Relaxed structures from a DFT study of the reaction PH3(g) + H* → PH2* + H2(g) (exchange with a surface group; the two bonds swap partners) at a surface Ge atom next to Ge on H-covered Si(001)-2×1

They can include metastable forms and reference structures, such as a clean host or a free molecule. Learned potentials proposed many of the starting structures, and made any amorphous part.

A slab (Ge2H51PSi110), relaxed in r2SCAN+rVV10 with the first 64 atoms held:
164
Lattice="15.3748 0 0 0 15.3748 0 0 0 27.5" pbc="T T F"
H 1.922 0.789 6
H 5.766 0.789 6
H 9.609 0.789 6
H 13.453 0.789 6
H 1.922 3.055 6
H 5.766 3.055 6
H 9.609 3.055 6
H 13.453 3.055 6
H 1.922 4.633 6
H 5.766 4.633 6
H 9.609 4.633 6
H 13.453 4.633 6
H 1.922 6.899 6
H 5.766 6.899 6
H 9.609 6.899 6
H 13.453 6.899 6
H 1.922 8.476 6
H 5.766 8.476 6
H 9.609 8.476 6
H 13.453 8.476 6
H 1.922 10.742 6
H 5.766 10.742 6
H 9.609 10.742 6
H 13.453 10.742 6
H 1.922 12.32 6
H 5.766 12.32 6
H 9.609 12.32 6
H 13.453 12.32 6
H 1.922 14.586 6
H 5.766 14.586 6
H 9.609 14.586 6
H 13.453 14.586 6
Si 1.922 1.922 6.968
Si 5.766 1.922 6.968
Si 9.609 1.922 6.968
Si 13.453 1.922 6.968
Si 1.922 5.766 6.968
Si 5.766 5.766 6.968
Si 9.609 5.766 6.968
Si 13.453 5.766 6.968
Si 1.922 9.609 6.968
Si 5.766 9.609 6.968
Si 9.609 9.609 6.968
Si 13.453 9.609 6.968
Si 1.922 13.453 6.968
Si 5.766 13.453 6.968
Si 9.609 13.453 6.968
Si 13.453 13.453 6.968
Si 0 1.922 8.327
Si 3.844 1.922 8.327
Si 7.687 1.922 8.327
Si 11.531 1.922 8.327
Si 0 5.766 8.327
Si 3.844 5.766 8.327
Si 7.687 5.766 8.327
Si 11.531 5.766 8.327
Si 0 9.609 8.327
Si 3.844 9.609 8.327
Si 7.687 9.609 8.327
Si 11.531 9.609 8.327
Si 0 13.453 8.327
Si 3.844 13.453 8.327
Si 7.687 13.453 8.327
Si 11.531 13.453 8.327
Si 3.877 0 9.683
Si 7.653 0 9.683
Si 11.563 -0.001 9.681
Si 15.343 -0.001 9.681
Si 3.877 3.844 9.685
Si 7.654 3.844 9.686
Si 11.561 3.844 9.684
Si 15.345 3.844 9.683
Si 3.88 7.687 9.687
Si 7.655 7.687 9.689
Si 11.56 7.687 9.686
Si 15.343 7.687 9.685
Si 3.876 11.532 9.683
Si 7.655 11.531 9.684
Si 11.563 11.532 9.682
Si 15.343 11.532 9.681
Si 1.922 -0.001 10.956
Si 9.609 -0.001 10.953
Si 1.924 3.846 10.961
Si 9.608 3.847 10.962
Si 1.924 7.685 10.96
Si 9.607 7.685 10.968
Si 1.922 11.532 10.956
Si 9.61 11.531 10.958
Si 5.765 0.002 11.127
Si 5.764 3.846 11.13
Si 13.454 3.841 11.118
Si 5.767 7.682 11.136
Si 13.451 7.69 11.122
Si 5.764 11.532 11.124
Si 13.455 11.535 11.119
Si 13.453 15.371 11.118
Si 1.92 1.92 12.27
Si 9.61 1.919 12.269
Si 1.93 5.766 12.283
Si 9.602 5.764 12.29
Si 1.921 9.61 12.271
Si 9.611 9.612 12.279
Si 1.922 13.453 12.273
Si 9.609 13.455 12.271
Si 5.765 1.924 12.53
Si 13.453 1.916 12.515
Si 5.762 5.759 12.546
Si 13.455 5.763 12.515
Si 5.763 9.612 12.527
Si 13.456 9.616 12.519
Si 5.765 13.454 12.527
Si 13.454 13.454 12.523
Si 0.103 1.916 13.757
Si 3.73 1.92 13.767
Si 7.8 1.915 13.765
Si 11.428 1.911 13.755
Si 7.79 5.741 13.791
Si 11.434 5.743 13.758
Si 0.104 5.767 13.759
Si 3.734 5.763 13.795
Si 0.107 9.612 13.762
Si 3.731 9.61 13.765
Si 7.794 9.636 13.764
Si 11.431 9.637 13.761
Si 0.108 13.452 13.765
Si 3.733 13.453 13.768
Si 7.797 13.459 13.765
Si 11.423 13.459 13.762
Si 0.714 -0.001 14.984
Si 3.122 -0.001 14.987
Si 8.409 0 14.986
Si 10.817 0 14.984
Si 0.693 3.84 14.974
Si 3.096 3.833 14.986
Si 8.433 3.822 14.989
Si 10.836 3.827 14.978
Si 0.706 7.689 14.981
Si 3.114 7.695 14.992
Ge 8.379 7.697 15.033
Ge 10.867 7.69 15.024
Si 0.715 11.531 14.985
Si 3.123 11.531 14.986
Si 8.408 11.546 14.989
Si 10.816 11.546 14.988
H 0.176 0.001 16.377
H 3.657 0.001 16.381
H 7.872 0.001 16.38
H 11.356 0.002 16.376
H 0.16 3.837 16.369
H 3.578 3.793 16.397
H 7.943 3.789 16.397
H 11.373 3.825 16.371
H 0.168 7.69 16.374
H 3.628 7.729 16.392
H 0.178 11.53 16.378
H 3.659 11.53 16.38
H 7.87 11.544 16.382
H 11.355 11.545 16.38
H 7.843 7.727 16.47
H 11.425 7.691 16.455
P 5.718 5.419 17.288
H 5.788 4.088 17.771
H 4.666 5.781 18.169
H 6.739 5.885 18.159

A slab (Ge2H51PSi110), relaxed in r2SCAN+rVV10 with the first 64 atoms held:
164
Lattice="15.3748 0 0 0 15.3748 0 0 0 27.5" pbc="T T F"
H 1.922 0.789 6
H 5.766 0.789 6
H 9.609 0.789 6
H 13.453 0.789 6
H 1.922 3.055 6
H 5.766 3.055 6
H 9.609 3.055 6
H 13.453 3.055 6
H 1.922 4.633 6
H 5.766 4.633 6
H 9.609 4.633 6
H 13.453 4.633 6
H 1.922 6.899 6
H 5.766 6.899 6
H 9.609 6.899 6
H 13.453 6.899 6
H 1.922 8.476 6
H 5.766 8.476 6
H 9.609 8.476 6
H 13.453 8.476 6
H 1.922 10.742 6
H 5.766 10.742 6
H 9.609 10.742 6
H 13.453 10.742 6
H 1.922 12.32 6
H 5.766 12.32 6
H 9.609 12.32 6
H 13.453 12.32 6
H 1.922 14.586 6
H 5.766 14.586 6
H 9.609 14.586 6
H 13.453 14.586 6
Si 1.922 1.922 6.968
Si 5.766 1.922 6.968
Si 9.609 1.922 6.968
Si 13.453 1.922 6.968
Si 1.922 5.766 6.968
Si 5.766 5.766 6.968
Si 9.609 5.766 6.968
Si 13.453 5.766 6.968
Si 1.922 9.609 6.968
Si 5.766 9.609 6.968
Si 9.609 9.609 6.968
Si 13.453 9.609 6.968
Si 1.922 13.453 6.968
Si 5.766 13.453 6.968
Si 9.609 13.453 6.968
Si 13.453 13.453 6.968
Si 0 1.922 8.327
Si 3.844 1.922 8.327
Si 7.687 1.922 8.327
Si 11.531 1.922 8.327
Si 0 5.766 8.327
Si 3.844 5.766 8.327
Si 7.687 5.766 8.327
Si 11.531 5.766 8.327
Si 0 9.609 8.327
Si 3.844 9.609 8.327
Si 7.687 9.609 8.327
Si 11.531 9.609 8.327
Si 0 13.453 8.327
Si 3.844 13.453 8.327
Si 7.687 13.453 8.327
Si 11.531 13.453 8.327
Si 3.877 0 9.684
Si 7.653 0 9.683
Si 11.564 0 9.682
Si 15.343 0 9.682
Si 3.876 3.843 9.684
Si 7.654 3.844 9.685
Si 11.563 3.844 9.684
Si 15.344 3.843 9.683
Si 3.879 7.687 9.686
Si 7.656 7.687 9.687
Si 11.561 7.687 9.686
Si 15.342 7.687 9.685
Si 3.876 11.532 9.683
Si 7.655 11.531 9.684
Si 11.563 11.531 9.683
Si 15.343 11.532 9.682
Si 1.922 -0.001 10.957
Si 9.609 0 10.954
Si 1.923 3.844 10.959
Si 9.608 3.845 10.961
Si 1.923 7.687 10.959
Si 9.609 7.687 10.967
Si 1.922 11.532 10.957
Si 9.609 11.531 10.959
Si 5.765 0.001 11.126
Si 5.764 3.843 11.126
Si 13.454 3.841 11.121
Si 5.768 7.685 11.132
Si 13.451 7.689 11.125
Si 5.764 11.533 11.123
Si 13.454 11.534 11.121
Si 13.454 15.373 11.122
Si 1.921 1.921 12.272
Si 9.609 1.92 12.271
Si 1.924 5.765 12.277
Si 9.608 5.764 12.285
Si 1.921 9.61 12.272
Si 9.61 9.612 12.28
Si 1.922 13.453 12.274
Si 9.609 13.455 12.272
Si 5.765 1.922 12.529
Si 13.454 1.918 12.521
Si 5.763 5.76 12.534
Si 13.455 5.762 12.521
Si 5.763 9.614 12.526
Si 13.455 9.615 12.523
Si 5.765 13.454 12.527
Si 13.454 13.454 12.525
Si 0.106 1.919 13.763
Si 3.732 1.92 13.767
Si 7.799 1.915 13.766
Si 11.425 1.913 13.76
Si 7.792 5.74 13.776
Si 11.431 5.742 13.763
Si 0.107 5.766 13.764
Si 3.733 5.764 13.778
Si 0.109 9.612 13.765
Si 3.732 9.612 13.765
Si 7.792 9.636 13.765
Si 11.429 9.636 13.764
Si 0.109 13.453 13.766
Si 3.734 13.454 13.768
Si 7.797 13.46 13.765
Si 11.422 13.459 13.764
Si 0.716 0 14.986
Si 3.124 0 14.988
Si 8.407 0 14.988
Si 10.815 0 14.986
Si 0.706 3.842 14.981
Si 3.111 3.838 14.986
Si 8.42 3.825 14.991
Si 10.825 3.828 14.984
Si 0.713 7.689 14.984
Si 3.121 7.693 14.987
Ge 8.37 7.692 15.031
Ge 10.86 7.689 15.028
Si 0.717 11.532 14.986
Si 3.125 11.532 14.987
Si 8.406 11.546 14.99
Si 10.815 11.546 14.989
H 0.179 0.001 16.379
H 3.66 0.002 16.382
H 7.87 0 16.381
H 11.354 0.002 16.378
H 0.171 3.841 16.376
H 3.625 3.817 16.387
H 7.903 3.813 16.391
H 11.363 3.827 16.377
H 0.177 7.688 16.378
H 3.65 7.708 16.382
H 0.18 11.531 16.38
H 3.661 11.53 16.381
H 7.868 11.544 16.383
H 11.353 11.545 16.382
H 5.747 5.617 16.521
H 7.818 7.704 16.464
H 11.419 7.689 16.458
P 5.705 5.195 17.877
H 4.572 5.999 18.17
H 6.622 6.198 18.292

A slab (Ge2H51PSi110), relaxed in r2SCAN+rVV10 with the first 64 atoms held:
164
Lattice="15.3748 0 0 0 15.3748 0 0 0 27.5" pbc="T T F"
H 1.922 0.789 6
H 5.766 0.789 6
H 9.609 0.789 6
H 13.453 0.789 6
H 1.922 3.055 6
H 5.766 3.055 6
H 9.609 3.055 6
H 13.453 3.055 6
H 1.922 4.633 6
H 5.766 4.633 6
H 9.609 4.633 6
H 13.453 4.633 6
H 1.922 6.899 6
H 5.766 6.899 6
H 9.609 6.899 6
H 13.453 6.899 6
H 1.922 8.476 6
H 5.766 8.476 6
H 9.609 8.476 6
H 13.453 8.476 6
H 1.922 10.742 6
H 5.766 10.742 6
H 9.609 10.742 6
H 13.453 10.742 6
H 1.922 12.32 6
H 5.766 12.32 6
H 9.609 12.32 6
H 13.453 12.32 6
H 1.922 14.586 6
H 5.766 14.586 6
H 9.609 14.586 6
H 13.453 14.586 6
Si 1.922 1.922 6.968
Si 5.766 1.922 6.968
Si 9.609 1.922 6.968
Si 13.453 1.922 6.968
Si 1.922 5.766 6.968
Si 5.766 5.766 6.968
Si 9.609 5.766 6.968
Si 13.453 5.766 6.968
Si 1.922 9.609 6.968
Si 5.766 9.609 6.968
Si 9.609 9.609 6.968
Si 13.453 9.609 6.968
Si 1.922 13.453 6.968
Si 5.766 13.453 6.968
Si 9.609 13.453 6.968
Si 13.453 13.453 6.968
Si 0 1.922 8.327
Si 3.844 1.922 8.327
Si 7.687 1.922 8.327
Si 11.531 1.922 8.327
Si 0 5.766 8.327
Si 3.844 5.766 8.327
Si 7.687 5.766 8.327
Si 11.531 5.766 8.327
Si 0 9.609 8.327
Si 3.844 9.609 8.327
Si 7.687 9.609 8.327
Si 11.531 9.609 8.327
Si 0 13.453 8.327
Si 3.844 13.453 8.327
Si 7.687 13.453 8.327
Si 11.531 13.453 8.327
Si 3.876 0 9.683
Si 7.654 0 9.683
Si 11.565 0 9.683
Si 15.342 0 9.683
Si 3.876 3.843 9.683
Si 7.655 3.843 9.684
Si 11.564 3.843 9.684
Si 15.343 3.843 9.683
Si 3.878 7.688 9.686
Si 7.657 7.688 9.687
Si 11.562 7.688 9.687
Si 15.34 7.688 9.685
Si 3.876 11.531 9.683
Si 7.655 11.531 9.684
Si 11.563 11.531 9.684
Si 15.343 11.532 9.683
Si 1.922 0 10.958
Si 9.61 0.001 10.953
Si 1.922 3.844 10.958
Si 9.609 3.843 10.958
Si 1.922 7.687 10.958
Si 9.609 7.689 10.968
Si 1.922 11.531 10.958
Si 9.609 11.529 10.961
Si 5.764 0 11.124
Si 13.454 0 11.124
Si 5.764 3.841 11.123
Si 13.455 3.841 11.123
Si 5.768 7.688 11.129
Si 13.45 7.688 11.129
Si 5.764 11.533 11.124
Si 13.454 11.533 11.124
Si 1.922 1.922 12.274
Si 9.609 1.92 12.272
Si 1.922 5.765 12.274
Si 9.609 5.762 12.279
Si 1.922 9.609 12.274
Si 9.608 9.612 12.287
Si 1.922 13.453 12.274
Si 9.61 13.455 12.269
Si 5.765 1.921 12.526
Si 13.454 1.921 12.526
Si 5.763 5.76 12.525
Si 13.456 5.76 12.525
Si 5.764 9.614 12.528
Si 13.454 9.614 12.528
Si 5.764 13.454 12.525
Si 13.454 13.454 12.526
Si 0.109 1.922 13.767
Si 3.734 1.922 13.767
Si 7.796 1.916 13.764
Si 11.422 1.916 13.764
Si 7.791 5.738 13.763
Si 11.428 5.738 13.763
Si 0.11 5.765 13.767
Si 3.734 5.765 13.768
Si 0.11 9.61 13.768
Si 3.734 9.61 13.768
Si 7.79 9.635 13.774
Si 11.427 9.634 13.773
Si 0.109 13.453 13.767
Si 3.734 13.453 13.767
Si 7.797 13.461 13.759
Si 11.421 13.46 13.762
Si 0.718 0 14.987
Si 3.126 0 14.987
Si 8.405 0 14.985
Si 10.812 0 14.986
Si 0.718 3.843 14.988
Si 3.126 3.843 14.988
Si 8.405 3.829 14.99
Si 10.814 3.829 14.99
Si 0.717 7.687 14.986
Si 3.126 7.687 14.986
Ge 8.366 7.681 15.03
Ge 10.858 7.681 15.032
Si 0.718 11.532 14.988
Si 3.126 11.532 14.987
Si 10.813 11.55 14.992
Si 8.402 11.552 14.992
H 0.182 0 16.381
H 3.661 0.001 16.381
H 11.35 -0.001 16.379
H 0.182 3.843 16.381
H 3.662 3.843 16.381
H 7.866 3.831 16.382
H 11.352 3.831 16.382
H 0.182 7.687 16.38
H 3.662 7.688 16.38
H 0.182 11.532 16.381
H 3.662 11.532 16.381
H 7.857 11.568 16.381
H 11.354 11.558 16.384
H 7.866 15.371 16.377
H 7.8 7.666 16.459
H 11.421 7.672 16.46
H 9.654 9.731 17.46
H 7.957 9.641 18.615
P 9.296 9.183 18.72
H 9.714 10.345 19.422

A slab (Ge2H49PSi110), relaxed in r2SCAN+rVV10 with the first 64 atoms held:
162
Lattice="15.3748 0 0 0 15.3748 0 0 0 27.5" pbc="T T F"
H 1.922 0.789 6
H 5.766 0.789 6
H 9.609 0.789 6
H 13.453 0.789 6
H 1.922 3.055 6
H 5.766 3.055 6
H 9.609 3.055 6
H 13.453 3.055 6
H 1.922 4.633 6
H 5.766 4.633 6
H 9.609 4.633 6
H 13.453 4.633 6
H 1.922 6.899 6
H 5.766 6.899 6
H 9.609 6.899 6
H 13.453 6.899 6
H 1.922 8.476 6
H 5.766 8.476 6
H 9.609 8.476 6
H 13.453 8.476 6
H 1.922 10.742 6
H 5.766 10.742 6
H 9.609 10.742 6
H 13.453 10.742 6
H 1.922 12.32 6
H 5.766 12.32 6
H 9.609 12.32 6
H 13.453 12.32 6
H 1.922 14.586 6
H 5.766 14.586 6
H 9.609 14.586 6
H 13.453 14.586 6
Si 1.922 1.922 6.968
Si 5.766 1.922 6.968
Si 9.609 1.922 6.968
Si 13.453 1.922 6.968
Si 1.922 5.766 6.968
Si 5.766 5.766 6.968
Si 9.609 5.766 6.968
Si 13.453 5.766 6.968
Si 1.922 9.609 6.968
Si 5.766 9.609 6.968
Si 9.609 9.609 6.968
Si 13.453 9.609 6.968
Si 1.922 13.453 6.968
Si 5.766 13.453 6.968
Si 9.609 13.453 6.968
Si 13.453 13.453 6.968
Si 0 1.922 8.327
Si 3.844 1.922 8.327
Si 7.687 1.922 8.327
Si 11.531 1.922 8.327
Si 0 5.766 8.327
Si 3.844 5.766 8.327
Si 7.687 5.766 8.327
Si 11.531 5.766 8.327
Si 0 9.609 8.327
Si 3.844 9.609 8.327
Si 7.687 9.609 8.327
Si 11.531 9.609 8.327
Si 0 13.453 8.327
Si 3.844 13.453 8.327
Si 7.687 13.453 8.327
Si 11.531 13.453 8.327
Si 3.876 0 9.684
Si 7.654 0 9.684
Si 11.564 0.001 9.683
Si 15.342 0 9.684
Si 3.876 3.844 9.682
Si 7.655 3.843 9.685
Si 11.563 3.844 9.684
Si 15.343 3.843 9.683
Si 3.877 7.687 9.686
Si 7.655 7.687 9.687
Si 11.562 7.687 9.686
Si 15.341 7.688 9.686
Si 3.876 11.531 9.682
Si 7.656 11.531 9.685
Si 11.564 11.533 9.683
Si 15.343 11.532 9.683
Si 1.922 -0.001 10.958
Si 9.609 0.001 10.956
Si 1.923 3.845 10.958
Si 9.61 3.843 10.959
Si 1.922 7.687 10.957
Si 9.609 7.687 10.965
Si 1.922 11.532 10.958
Si 9.611 11.531 10.958
Si 5.765 0.001 11.126
Si 13.454 0 11.125
Si 5.765 3.841 11.122
Si 13.454 3.841 11.123
Si 5.766 7.686 11.129
Si 13.45 7.688 11.129
Si 5.764 11.534 11.122
Si 13.454 11.535 11.123
Si 1.922 1.922 12.272
Si 9.608 1.921 12.273
Si 1.922 5.766 12.274
Si 9.611 5.764 12.279
Si 1.921 9.609 12.274
Si 9.61 9.611 12.278
Si 1.922 13.452 12.275
Si 9.61 13.454 12.272
Si 5.764 1.922 12.527
Si 13.454 1.921 12.526
Si 5.764 5.76 12.526
Si 13.454 5.759 12.525
Si 5.76 9.614 12.524
Si 13.454 9.615 12.525
Si 5.764 13.453 12.526
Si 13.453 13.454 12.526
Si 0.109 1.921 13.766
Si 3.733 1.922 13.767
Si 7.796 1.918 13.766
Si 11.421 1.916 13.765
Si 7.792 5.741 13.763
Si 11.429 5.738 13.766
Si 0.109 5.764 13.766
Si 3.734 5.765 13.768
Si 0.108 9.612 13.764
Si 3.734 9.61 13.768
Si 7.789 9.638 13.758
Si 11.425 9.634 13.766
Si 0.11 13.453 13.767
Si 3.734 13.452 13.767
Si 7.796 13.458 13.764
Si 11.422 13.457 13.764
Si 0.717 0 14.987
Si 3.126 0 14.986
Si 8.405 0 14.986
Si 10.813 0 14.986
Si 0.717 3.843 14.988
Si 3.125 3.843 14.989
Si 8.405 3.83 14.992
Si 10.813 3.828 14.992
Si 0.713 7.688 14.983
Si 3.121 7.688 14.986
Ge 8.356 7.692 15.033
Ge 10.852 7.685 15.027
Si 0.718 11.532 14.988
Si 3.126 11.531 14.988
Si 8.403 11.546 14.988
Si 10.812 11.544 14.991
H 0.184 0.001 16.382
H 3.662 -0.001 16.38
H 11.351 0.002 16.378
H 0.182 3.845 16.381
H 3.663 3.844 16.382
H 7.867 3.828 16.384
H 11.353 3.829 16.384
H 0.181 7.687 16.378
H 3.647 7.686 16.383
H 0.182 11.531 16.381
H 3.663 11.531 16.381
H 7.862 11.547 16.38
H 11.347 11.541 16.385
H 7.867 15.371 16.379
H 11.401 7.687 16.462
H 6.221 7.913 16.843
P 7.55 7.57 17.221
H 7.883 8.919 17.522
